Relaxed surfaces of Fe2Al3 (I4/mmm)

Miller indices refer to the conventional cell with roughly a = 2.9 Å, c = 14.3 Å. A slab's termination, or an adsorbate's site, needn't be the most stable one. Unless it was free, the lattice is the bulk crystal's, which may come from another functional.

A (110) slab (18 Al and 12 Fe atoms), relaxed in RPBE:
30
Lattice="4.1933 0 0 -2.0967 7.2204 0 0 0 24.6289" pbc="T T F"
Al 2.097 2.76 6.942
Al 0 4.461 6.942
Al 2.097 0 7.1
Fe 0 1.358 7.137
Fe 2.097 5.862 7.137
Al 0 2.744 9.149
Al 2.097 4.477 9.149
Al 0 0 9.237
Fe 2.097 1.501 9.154
Fe 0 5.719 9.154
Al 2.097 0 11.251
Fe 0 1.476 11.271
Al 2.097 2.73 11.262
Al 0 4.491 11.262
Fe 2.097 5.745 11.271
Al 0 0 13.378
Fe 2.097 1.476 13.357
Al 0 2.73 13.367
Al 2.097 4.491 13.367
Fe 0 5.745 13.357
Al 2.097 0 15.392
Fe 0 1.501 15.475
Al 2.097 2.744 15.48
Al 0 4.477 15.48
Fe 2.097 5.719 15.475
Al 0 0 17.529
Fe 2.097 1.358 17.492
Fe 0 5.862 17.492
Al 0 2.76 17.687
Al 2.097 4.461 17.687

A (110) slab with N added as an adsorbate (36 Al, 24 Fe and 1 N atoms), relaxed in RPBE with the first 30 atoms held:
61
Lattice="2.0967 7.2204 0 -8.3867 0 0 0 0 24.6289" pbc="T T F"
Al -6.29 2.76 5.692
Al -2.097 2.76 5.692
Al -4.193 4.461 5.692
Al 0 4.461 5.692
Al -6.29 0 5.85
Al -2.097 0 5.85
Fe -4.193 1.358 5.887
Fe 0 1.358 5.887
Fe -6.29 5.862 5.887
Fe -2.097 5.862 5.887
Fe -6.29 1.501 7.904
Fe -2.097 1.501 7.904
Al -4.193 2.744 7.899
Al 0 2.744 7.899
Al -6.29 4.477 7.899
Al -2.097 4.477 7.899
Fe -4.193 5.719 7.904
Fe 0 5.719 7.904
Al -4.193 0 7.987
Al 0 0 7.987
Al -6.29 0 10.001
Al -2.097 0 10.001
Fe -4.193 1.476 10.021
Fe 0 1.476 10.021
Al -6.29 2.73 10.012
Al -2.097 2.73 10.012
Al -4.193 4.491 10.012
Al 0 4.491 10.012
Fe -6.29 5.745 10.021
Fe -2.097 5.745 10.021
Al -4.193 0.001 12.13
Fe -6.286 1.482 12.111
Fe -2.101 1.467 12.098
Al -4.191 2.734 12.134
Al -0.003 2.711 12.106
Al -6.292 4.487 12.134
Al -2.093 4.509 12.106
Fe -4.197 5.738 12.111
Fe 0.004 5.753 12.098
Al 2.097 7.219 12.13
Al -6.29 0 14.112
Al -2.097 0 14.12
Al -2.111 2.777 14.162
Al 0.014 4.444 14.161
Fe -4.174 1.474 14.26
Fe -0.019 1.508 14.257
Al -6.276 2.723 14.258
Al -4.207 4.497 14.258
Fe -6.309 5.747 14.26
Fe -2.077 5.712 14.257
Fe -6.289 1.281 16.235
Fe -4.195 5.94 16.235
Al -0.022 0.019 16.339
Fe -2.096 1.454 16.285
Fe -0.001 5.766 16.285
Al -2.075 7.202 16.339
Al 0.064 2.79 16.442
Al -2.16 4.431 16.442
Al -4.258 2.71 16.476
Al -6.225 4.51 16.476
N -2.096 0 17.219

A (110) slab (36 Al and 24 Fe atoms), relaxed in RPBE with the first 30 atoms held:
60
Lattice="2.0967 7.2204 0 -8.3867 0 0 0 0 24.6289" pbc="T T F"
Al -6.29 2.76 5.692
Al -2.097 2.76 5.692
Al -4.193 4.461 5.692
Al 0 4.461 5.692
Al -6.29 0 5.85
Al -2.097 0 5.85
Fe -4.193 1.358 5.887
Fe 0 1.358 5.887
Fe -6.29 5.862 5.887
Fe -2.097 5.862 5.887
Fe -6.29 1.501 7.904
Fe -2.097 1.501 7.904
Al -4.193 2.744 7.899
Al 0 2.744 7.899
Al -6.29 4.477 7.899
Al -2.097 4.477 7.899
Fe -4.193 5.719 7.904
Fe 0 5.719 7.904
Al -4.193 0 7.987
Al 0 0 7.987
Al -6.29 0 10.001
Al -2.097 0 10.001
Fe -4.193 1.476 10.021
Fe 0 1.476 10.021
Al -6.29 2.73 10.012
Al -2.097 2.73 10.012
Al -4.193 4.491 10.012
Al 0 4.491 10.012
Fe -6.29 5.745 10.021
Fe -2.097 5.745 10.021
Al -4.193 -0.001 12.128
Al 0 0.001 12.128
Fe -6.289 1.479 12.102
Fe -2.097 1.472 12.11
Al -4.192 2.731 12.119
Al -0.001 2.728 12.117
Al -6.291 4.49 12.119
Al -2.096 4.493 12.117
Fe -4.194 5.742 12.102
Fe 0.001 5.748 12.11
Al -6.29 0 14.115
Al -2.097 0 14.161
Fe -4.196 1.494 14.225
Fe 0.004 1.504 14.226
Al -6.287 2.74 14.235
Al -2.099 2.747 14.226
Al -4.197 4.48 14.235
Al 0.003 4.474 14.225
Fe -6.287 5.726 14.225
Fe -2.1 5.717 14.226
Fe -6.29 1.305 16.227
Fe -4.194 5.916 16.227
Al -0.041 0.008 16.284
Fe -2.098 1.403 16.252
Fe 0.002 5.818 16.252
Al -2.055 7.212 16.284
Al -4.214 2.736 16.441
Al 0.02 2.778 16.431
Al -2.116 4.443 16.431
Al -6.269 4.485 16.441
